Relaxed surfaces of Ag2Sn2Te3 (P21/c)

Miller indices refer to the conventional cell with roughly a = 6.9 Å, b = 8.6 Å, c = 8.0 Å, beta = 116.5°. A slab's termination, or an adsorbate's site, needn't be the most stable one. Unless it was free, the lattice is the bulk crystal's, which may come from another functional.

A (010) slab (8 Ag, 8 Sn and 12 Te atoms), relaxed in r2SCAN+rVV10 with the first 12 atoms held:
28
Lattice="6.7533 0 0 3.1917 6.8974 0 0 0 30.5812" pbc="T T F"
Ag 7.224 6.461 11.952
Te 3.426 2.395 12.36
Te 0 0 13.115
Te 6.519 4.502 13.871
Ag 2.721 0.436 14.279
Sn 3.619 4.311 14.681
Sn 5.399 0.862 15.901
Ag 7.694 3.885 16.302
Te 1.546 1.053 16.71
Te 4.973 3.449 17.466
Te 8.399 5.844 18.221
Ag 2.251 3.012 18.63
Sn 5.394 1.747 7.254
Te 1.543 1.872 7.278
Ag 7.583 4.312 8.289
Te 4.838 4.075 9.031
Te 8.394 6.653 9.415
Ag 2.368 2.437 9.816
Sn 4.441 6.729 10.374
Sn 6.196 2.733 11.413
Sn 4.415 6.182 19.169
Sn 6.222 3.28 20.208
Ag 7.341 5.885 20.765
Te 3.421 3.204 21.166
Te 6.619 0.626 21.55
Ag 2.61 0.863 22.292
Sn 3.613 5.195 23.328
Te 6.516 5.321 23.303

A (10-2) slab (12 Ag, 12 Sn and 18 Te atoms), relaxed in r2SCAN+rVV10 with the first 14 atoms held:
42
Lattice="8.7006 0 0 0 12.1028 0 0 0 25.058" pbc="T T F"
Sn 2.785 1.625 11.049
Sn 1.565 7.677 11.049
Ag 7.537 3.489 11.337
Ag 5.514 9.54 11.337
Te 0 1.004 12.529
Te 5.106 2.875 12.513
Te 0.755 5.185 12.545
Te 4.35 7.056 12.529
Te 7.945 8.926 12.513
Te 3.595 11.236 12.545
Ag 3.186 4.571 13.721
Ag 1.164 10.622 13.721
Sn 5.915 0.383 14.009
Sn 7.135 6.434 14.009
Sn 1.096 0.558 7.028
Sn 3.255 6.61 7.028
Te 3.63 0.324 8.42
Ag 5.499 2.267 8.357
Te 0.72 6.375 8.42
Ag 7.552 8.319 8.357
Te 8.194 2.498 8.606
Te 4.857 8.549 8.606
Te 4.028 4.521 8.905
Te 0.322 10.573 8.905
Ag 1.446 4.011 10.027
Ag 2.905 10.063 10.027
Sn 7.054 0.163 10.176
Sn 5.997 6.215 10.176
Sn 1.646 1.845 14.882
Sn 2.704 7.896 14.882
Ag 5.796 4.049 15.03
Ag 7.255 10.1 15.03
Te 8.379 3.538 16.153
Te 4.672 9.59 16.153
Te 3.843 5.562 16.452
Te 0.507 11.613 16.452
Te 5.071 1.685 16.638
Te 7.98 7.736 16.638
Ag 1.149 5.793 16.701
Ag 3.202 11.844 16.701
Sn 7.605 1.45 18.03
Sn 5.446 7.502 18.03

A (110) slab (24 Ag, 24 Sn and 36 Te atoms), relaxed in r2SCAN+rVV10 with the first 38 atoms held:
84
Lattice="11.014 0 0 -4.3677 14.8983 0 0 0 29.2191" pbc="T T F"
Te 9.571 3.386 11.627
Te 7.387 10.835 11.627
Ag 7.622 1.337 11.794
Ag 5.438 8.787 11.794
Te 2.345 4.732 12.14
Te 0.161 12.181 12.14
Ag 10.265 0.678 12.486
Ag 8.081 8.127 12.486
Te 6.133 6.079 12.652
Te 3.949 13.528 12.652
Te 1.892 0.319 13.24
Te -0.292 7.768 13.24
Ag -0.243 4.871 13.634
Ag -2.427 12.32 13.634
Sn 3.843 2.572 13.693
Sn 1.659 10.022 13.693
Sn 3.715 6.58 14.386
Sn 1.531 14.029 14.386
Te 6.873 2.015 14.61
Te 4.689 9.464 14.61
Sn 7.848 4.9 14.833
Sn 5.664 12.349 14.833
Sn 9.904 1.458 15.526
Sn 7.72 8.907 15.526
Ag 0.792 6.609 15.585
Ag -1.392 14.058 15.585
Te 0.84 3.711 15.98
Te -1.343 11.16 15.98
Te 5.43 5.401 16.567
Te 3.246 12.85 16.567
Ag 3.481 3.352 16.733
Ag 1.297 10.802 16.733
Te -1.796 6.747 17.079
Te -3.98 14.196 17.079
Ag 6.124 2.692 17.425
Ag 3.94 10.142 17.425
Te 4.175 0.644 17.592
Te 1.992 8.093 17.592
Te 7.329 2.116 7.136
Te -2.878 11.467 7.462
Te 0.335 3.628 7.662
Te 4.629 5.936 7.781
Te 1.969 12.85 7.908
Ag -0.722 12.934 8.358
Ag 5.497 3.443 8.718
Sn 8.699 4.156 8.757
Ag 2.178 5.24 8.768
Te 6.241 14.724 8.893
Sn 5.815 8.25 9.01
Sn 7.712 0.231 9.238
Sn 5.899 11.902 9.238
Te 8.497 7.301 9.398
Sn -1.636 9.991 9.572
Ag 0.893 10.9 9.706
Sn 0.953 2.279 10.159
Ag 3.294 12.093 10.338
Ag 4.473 5.466 10.477
Sn 0.901 6.964 10.674
Sn -1.149 14.546 10.659
Te 4.956 1.924 11.028
Te 2.809 9.193 11.036
Te 8.79 2.106 18.191
Te 6.57 9.735 18.183
Sn -2.537 11.964 18.545
Sn -0.486 4.383 18.56
Ag 4.905 13.463 18.742
Ag 6.084 6.835 18.881
Sn 1.779 1.751 19.06
Ag 8.485 8.028 19.513
Sn 0 8.937 19.647
Te 0.882 11.627 19.821
Sn 6.034 3.799 19.981
Sn 3.479 7.026 19.982
Sn 3.563 10.678 20.209
Te 3.138 4.204 20.326
Ag 8.249 0.587 20.501
Ag -3.814 13.688 20.451
Sn 0.68 14.772 20.463
Ag -0.914 5.994 20.861
Te 7.41 6.078 21.311
Te 4.749 12.993 21.439
Te 2.397 0.402 21.557
Te 1.242 7.461 21.757
Te 6.417 1.914 22.083

A (111) slab (16 Ag, 16 Sn and 24 Te atoms), relaxed in r2SCAN+rVV10 with the first 20 atoms held:
56
Lattice="11.014 0 0 4.6893 10.6757 0 0 0 27.2681" pbc="T T F"
Te 3.849 4.466 11.481
Te 10.273 2.697 11.742
Te 6.486 1.266 11.911
Te 8.83 6.604 11.911
Te 7.387 10.511 12.08
Te 13.812 8.741 12.34
Sn 7.855 3.943 13.047
Sn 11.861 6.534 12.981
Ag 3.898 2.08 13.171
Ag 5.438 8.772 13.175
Ag 4.933 4.524 14.097
Ag 8.081 8.507 14.094
Sn 11.989 2.661 14.221
Sn 7.984 0.07 14.287
Te 10.722 8.538 14.928
Te 6.133 6.768 15.189
Te 0 0 15.357
Te 2.345 5.338 15.357
Te 9.571 3.907 15.526
Te 4.981 2.138 15.787
Sn 9.602 2.573 6.954
Te 13.372 10.616 7.792
Te 1.374 2.352 7.978
Te 8.32 9.469 8.171
Ag 6.054 0.004 8.26
Te 7.497 4.161 8.29
Sn 3.251 5.006 8.295
Te 11.767 6.382 8.521
Te 4.862 7.561 8.567
Ag 7.659 6.892 9.075
Sn 5.367 2.601 9.476
Sn 5.773 10.536 9.463
Ag 9.705 4.915 9.769
Ag 12.604 8.624 9.806
Ag 12.294 4.037 10.314
Ag 9.132 0.441 10.507
Sn 9.788 9.311 10.791
Sn 5.608 6.858 11.219
Sn 7.911 10.422 16.05
Sn 3.731 7.968 16.477
Ag 10.712 6.163 16.761
Ag 7.55 2.567 16.954
Ag 10.139 1.689 17.5
Ag 11.929 8.656 17.462
Sn 3.463 4.002 17.793
Sn 7.747 6.743 17.806
Ag 5.861 10.388 18.193
Te 8.077 0.222 18.747
Te 8.657 9.719 18.701
Sn 5.579 1.598 18.973
Te 1.333 2.442 18.978
Ag 13.79 6.599 19.008
Te 5.199 7.81 19.097
Te 7.456 4.251 19.29
Te 11.162 6.663 19.476
Sn 10.242 4.031 20.314

A (001) slab (8 Ag, 8 Sn and 12 Te atoms), relaxed in r2SCAN+rVV10 with the first 12 atoms held:
28
Lattice="6.7533 0 0 0 8.7006 0 0 0 26.8526" pbc="T T F"
Sn 1.354 2.785 10.84
Ag 4.032 1.164 11.266
Te 0 0 11.702
Ag 2.721 7.537 12.138
Sn 5.399 5.915 12.564
Te 1.546 5.106 12.755
Te 3.426 0.755 14.097
Sn 6.327 1.565 14.288
Ag 2.251 3.186 14.714
Te 4.973 4.35 15.151
Ag 0.94 5.514 15.587
Sn 3.619 7.135 16.013
Te 6.657 8.605 6.836
Sn 2.625 1.003 6.951
Te 1.558 3.548 7.971
Ag 3.555 5.128 8.935
Ag 5.889 1.096 9.146
Sn 0.492 6.898 9.107
Te 3.309 7.882 9.281
Te 5.182 3.624 10.589
Te 6.544 7.974 16.263
Te 1.664 3.532 17.572
Sn 4.481 2.548 17.745
Ag 5.837 5.446 17.707
Ag 1.418 0.777 17.917
Te 3.414 7.898 18.882
Sn 2.347 5.354 19.901
Te 5.068 4.255 20.017

A (120) slab (16 Ag, 16 Sn and 24 Te atoms), relaxed in r2SCAN+rVV10 with the first 20 atoms held:
56
Lattice="7.7627 0 0 -1.5656 14.8232 0 0 0 28.4484" pbc="T T F"
Ag 0.078 10.214 11.869
Te 2.872 9.359 11.985
Te 0 0 12.463
Te -0.783 7.412 12.463
Te 3.325 5.465 12.942
Ag 6.119 4.609 13.058
Sn 5.269 1.572 13.256
Ag 3.959 11.401 13.506
Sn 1.387 2.288 14.244
Sn 1.711 7.677 14.204
Te 2.542 13.763 14.165
Te -1.009 11.025 14.284
Ag 5.336 13.387 14.942
Sn 5.592 8.393 15.192
Ag 4.742 5.356 15.391
Te -0.226 4.5 15.507
Te 3.881 2.553 15.985
Te 3.099 9.965 15.985
Te 0.226 0.607 16.464
Ag 1.455 14.574 16.58
Sn -0.956 12.097 7.188
Te 1.896 12.183 7.556
Te -0.548 6.856 7.706
Sn 6.273 4.044 7.851
Te 3.484 4.518 8.326
Te 5.816 14.653 8.303
Ag 3.035 14.475 8.395
Ag 6.021 8.133 9.815
Te 6.15 10.874 9.777
Ag 1.002 1.363 10.148
Ag 2.016 11.169 10.052
Sn 0.758 6.387 10.161
Sn 3.712 6.711 10.236
Te 3.858 1.218 10.624
Sn 4.545 13.135 10.604
Te 7.319 3.777 10.652
Ag 2.46 3.67 10.861
Sn 1.179 13.476 11.566
Sn 0.354 11.312 16.883
Ag 0.639 6.295 17.587
Te 3.542 6.188 17.797
Te -0.76 8.747 17.825
Sn 4.75 11.654 17.844
Sn 7.149 3.254 18.213
Sn 2.34 3.578 18.287
Ag 2.096 8.602 18.301
Ag -0.483 13.619 18.396
Ag 4.84 1.832 18.634
Te 3.145 13.914 18.672
Te -0.386 5.447 20.122
Te 3.48 10.136 20.145
Ag 6.26 10.314 20.054
Sn 4.588 5.921 20.597
Te 3.647 3.11 20.743
Te -0.363 12.605 20.893
Sn 2.489 12.691 21.26

A (011) slab (8 Ag, 8 Sn and 12 Te atoms), relaxed in r2SCAN+rVV10 with the first 10 atoms held:
28
Lattice="6.7533 0 0 3.1917 11.1029 0 0 0 25.21" pbc="T T F"
Te 6.519 2.205 11.197
Ag 7.224 4.926 11.54
Sn 3.619 1.452 11.551
Ag 4.132 11.019 12.224
Te 3.192 4.285 12.605
Te 8.164 9.836 12.605
Ag 5.443 8.653 12.986
Ag 5.913 3.644 13.67
Sn 2.765 7.118 13.659
Te 6.618 6.365 14.013
Te 9.65 10.855 7.062
Sn 6.232 2.339 8.189
Te 3.366 1.993 8.586
Ag 5.182 10.765 8.591
Ag 1.656 4.04 8.66
Te 7.873 6.556 9.399
Sn 8.697 9.479 9.538
Sn 3.897 5.633 10.035
Te 4.686 8.698 10.328
Te 4.971 10.99 14.937
Sn 1.218 2.856 15.413
Sn 7.748 10.224 15.435
Te 5.125 1.938 15.714
Ag 3.578 8.978 15.92
Te 3.376 6.401 16.544
Sn 7.28 6.469 17.052
Ag 3.472 3.49 17.176
Te 7.674 3.798 18.171

A (12-1) slab (32 Ag, 32 Sn and 48 Te atoms), relaxed in r2SCAN+rVV10 with the first 46 atoms held:
112
Lattice="7.6001 0 0 -3.7444 30.0637 0 0 0 28.7097" pbc="T T F"
Ag 3.225 11.225 12.082
Ag -2.447 26.257 12.082
Sn 0.214 2.909 12.158
Ag 0.843 7.555 12.207
Sn -0.668 10.33 12.226
Sn 2.142 17.941 12.158
Ag 2.771 22.587 12.207
Sn 1.26 25.362 12.226
Te 2.382 5.017 12.581
Te 4.31 20.049 12.581
Sn -0.24 14.736 12.937
Sn 1.688 29.768 12.937
Ag 3.921 2.479 12.955
Sn 4.55 7.124 13.004
Ag -1.752 17.511 12.955
Sn -1.122 22.156 13.004
Ag 3.467 13.841 13.08
Ag -2.206 28.873 13.08
Te 1.151 12.187 13.753
Te 3.079 27.218 13.753
Te 1.605 1.297 14.295
Te 3.533 16.329 14.295
Te 5.995 3.739 14.415
Te 4.764 10.034 14.355
Te 0.323 18.771 14.415
Te -0.908 25.066 14.355
Te 0.777 7.881 14.956
Te 2.705 22.913 14.956
Ag 6.061 6.227 15.63
Ag 0.389 21.259 15.63
Sn 4.978 12.943 15.705
Sn -0.694 27.975 15.705
Ag 3.679 2.557 15.754
Sn 2.168 5.332 15.773
Ag -1.993 17.589 15.754
Sn 4.096 20.364 15.773
Te 5.218 0.019 16.129
Te -0.454 15.051 16.129
Sn 2.596 9.738 16.484
Ag 1.085 12.513 16.503
Sn -3.076 24.77 16.484
Ag 3.012 27.545 16.503
Sn -0.214 2.127 16.552
Ag 6.303 8.843 16.627
Sn 1.714 17.158 16.552
Ag 0.63 23.875 16.627
Te 0.83 14.209 6.988
Te 3.847 5.612 7.286
Te -2.939 26.688 7.407
Te 0.524 2.675 7.5
Sn -1.781 24.017 7.872
Te 0.899 25.186 7.86
Sn 3.23 15.726 8.226
Te 2.356 18.506 8.177
Ag 5.949 4.24 8.315
Sn 2.03 0.26 8.603
Sn 5.042 7.852 8.708
Ag 0.318 16.287 8.798
Ag -0.677 27.313 8.826
Sn 2.215 12.347 8.906
Ag -0.943 13.679 9.047
Te -0.156 10.698 9.063
Sn 2.13 4.42 9.296
Ag 6.468 1.862 9.604
Ag 0.578 8.123 9.582
Sn 4.72 19.737 9.596
Ag 2.049 23.733 9.825
Sn 3.107 26.656 9.783
Ag 0.296 18.81 10.088
Te 3.776 2.033 10.213
Te -1.907 17.04 10.231
Te 3.842 29.577 10.566
Te 6.424 6.148 10.726
Te -2.731 23.897 10.726
Te 1.981 14.769 10.793
Te 0.55 21.467 10.779
Te 3.129 8.728 10.868
Te -0.134 27.909 11.429
Te 5.542 12.939 11.457
Te 3.989 7.191 17.281
Te -1.686 22.161 17.253
Te 0.726 26.371 17.841
Te 3.306 13.633 17.931
Te 1.875 20.331 17.917
Te -1.013 11.202 17.984
Te -2.568 28.952 17.983
Te 0.013 5.523 18.144
Te 3.824 3.003 18.497
Te -1.837 18.06 18.479
Ag 3.559 16.289 18.621
Sn 0.749 8.444 18.927
Ag 1.807 11.366 18.885
Ag 1.132 3.174 19.106
Sn -0.865 15.363 19.113
Ag 3.278 26.977 19.127
Sn 5.47 0.616 19.414
Te 4.012 24.402 19.646
Ag 4.799 21.42 19.663
Sn 1.641 22.753 19.804
Ag 4.533 7.787 19.884
Ag 3.537 18.813 19.912
Sn -1.186 27.248 20.002
Sn 5.57 4.776 20.107
Ag 1.651 0.796 20.395
Te 1.5 16.594 20.532
Sn 0.626 19.373 20.484
Te 2.957 9.914 20.849
Sn 5.637 11.083 20.838
Te 7.076 2.361 21.21
Te -0.806 8.412 21.303
Te 0.009 29.487 21.424
Te 3.026 20.891 21.722

A (021) slab (24 Ag, 24 Sn and 36 Te atoms), relaxed in r2SCAN+rVV10 with the first 30 atoms held:
84
Lattice="13.5067 0 0 -0.3699 16.3094 0 0 0 25.4387" pbc="T T F"
Te 4.973 5.238 10.88
Te 11.726 5.238 10.88
Ag 4.032 0.252 11.502
Ag 10.786 0.252 11.502
Ag 2.251 4.248 11.631
Ag 9.005 4.248 11.631
Sn 1.838 9.719 11.856
Sn 8.591 9.719 11.856
Te 2.957 13.88 12.08
Te 9.71 13.88 12.08
Te 4.738 9.449 12.642
Te 11.491 9.449 12.642
Te 0 0 12.719
Te 6.753 0 12.719
Sn 0.057 13.287 12.663
Sn 6.81 13.287 12.663
Sn 6.327 3.023 12.775
Sn 13.08 3.023 12.775
Te 1.646 6.861 12.796
Te 8.399 6.861 12.796
Te 3.426 2.429 13.358
Te 10.18 2.429 13.358
Sn 4.546 6.59 13.583
Sn 11.299 6.59 13.583
Ag 4.132 12.062 13.807
Ag 10.885 12.062 13.807
Ag 2.351 16.058 13.936
Ag 9.105 16.058 13.936
Te 1.411 11.072 14.559
Te 8.164 11.072 14.559
Te 0.622 15.445 7.064
Te 6.639 7.655 7.998
Te -0.137 8.007 8.201
Sn 12.312 3.96 8.278
Ag 11.67 14.814 8.284
Sn 5.573 3.721 8.376
Sn 3.801 6.982 8.505
Sn 2.012 13.414 8.468
Ag 1.016 10.539 8.847
Te 4.951 0.862 8.898
Te 1.635 3.65 8.883
Te 9.497 10.542 8.93
Te 3.588 9.836 8.964
Te 11.688 1.227 9.126
Te 8.342 3.222 9.132
Sn 10.714 7.41 9.078
Ag 6.527 10.222 9.099
Sn 9.392 13.446 9.203
Sn 1.107 0.792 9.596
Ag 8.049 6.041 9.735
Te 6.537 12.934 9.708
Ag 4.251 14.44 9.675
Te 13.008 12.67 9.822
Sn 7.699 0.361 9.884
Ag 12.045 9.911 9.906
Ag 0.972 6.321 10.11
Ag 6.201 7.934 10.801
Ag 0.183 8.376 14.638
Ag 5.411 9.988 15.329
Ag 7.845 6.399 15.532
Te 6.882 3.64 15.616
Sn 12.192 15.948 15.555
Te 13.353 3.375 15.731
Ag 11.841 10.268 15.703
Ag 2.132 1.869 15.763
Sn 5.277 15.517 15.843
Sn 10.498 2.863 16.236
Ag 13.363 6.087 16.34
Te 11.548 13.087 16.307
Te 8.202 15.082 16.313
Sn 9.176 8.9 16.361
Te 10.393 5.767 16.508
Te 2.795 6.474 16.475
Te 1.432 15.447 16.541
Ag 5.368 5.77 16.592
Te 4.748 12.659 16.556
Sn 2.582 9.328 16.934
Sn 4.372 2.895 16.971
Sn 0.811 12.589 17.063
Ag 8.22 1.495 17.155
Te 6.521 8.302 17.237
Sn 7.578 12.349 17.161
Te 13.251 8.654 17.441
Te 5.761 0.865 18.374
